Relaxed crystal structures

Nd3Se4 (I-43d), relaxed in r2SCAN+rVV10:
{"group": "I-43d", "cell": {"a": 8.892}, "sites": [["Nd", "12a", 0.375, 0, 0.25], ["Se", "16c", 0.0744, 0.0744, 0.0744]]}

Nd3Pt3Sb4 (I-43d), relaxed in r2SCAN+rVV10:
{"group": "I-43d", "cell": {"a": 9.896}, "sites": [["Nd", "12a", 0.375, 0, 0.25], ["Pt", "12b", 0.875, 0, 0.25], ["Sb", "16c", 0.0793, 0.0793, 0.0793]]}

Nd3Au3Sb4 (I-43d), relaxed in r2SCAN+rVV10:
{"group": "I-43d", "cell": {"a": 10.028}, "sites": [["Nd", "12a", 0.375, 0, 0.25], ["Au", "12b", 0.875, 0, 0.25], ["Sb", "16c", 0.0858, 0.0858, 0.0858]]}

Nd2N3 (I-43d), relaxed in r2SCAN+rVV10:
{"group": "I-43d", "cell": {"a": 8.238}, "sites": [["Nd", "16c", 0.0442, 0.0442, 0.0442], ["N", "24d", 0.2864, 0, 0.25]]}

Nd4C6H3 (I-43d), relaxed in r2SCAN+rVV10:
{"group": "I-43d", "cell": {"a": 8.686}, "sites": [["Nd", "16c", 0.0526, 0.0526, 0.0526], ["C", "24d", 0.2997, 0, 0.25], ["H", "12b", 0.875, 0, 0.25]]}

Nd3Cu3As4 (I-43d), relaxed in r2SCAN+rVV10:
{"group": "I-43d", "cell": {"a": 9.252}, "sites": [["Nd", "12a", 0.375, 0, 0.25], ["Cu", "12b", 0.875, 0, 0.25], ["As", "16c", 0.0765, 0.0765, 0.0765]]}

Nd4As3H3 (I-43d), relaxed in r2SCAN+rVV10:
{"group": "I-43d", "cell": {"a": 9.078}, "sites": [["Nd", "16c", 0.0613, 0.0613, 0.0613], ["As", "12a", 0.375, 0, 0.25], ["H", "12b", 0.875, 0, 0.25]]}

Nd3Zn3Ge4 (I-43d), relaxed in r2SCAN+rVV10:
{"group": "I-43d", "cell": {"a": 9.454}, "sites": [["Nd", "12a", 0.375, 0, 0.25], ["Zn", "12b", 0.875, 0, 0.25], ["Ge", "16c", 0.0757, 0.0757, 0.0757]]}
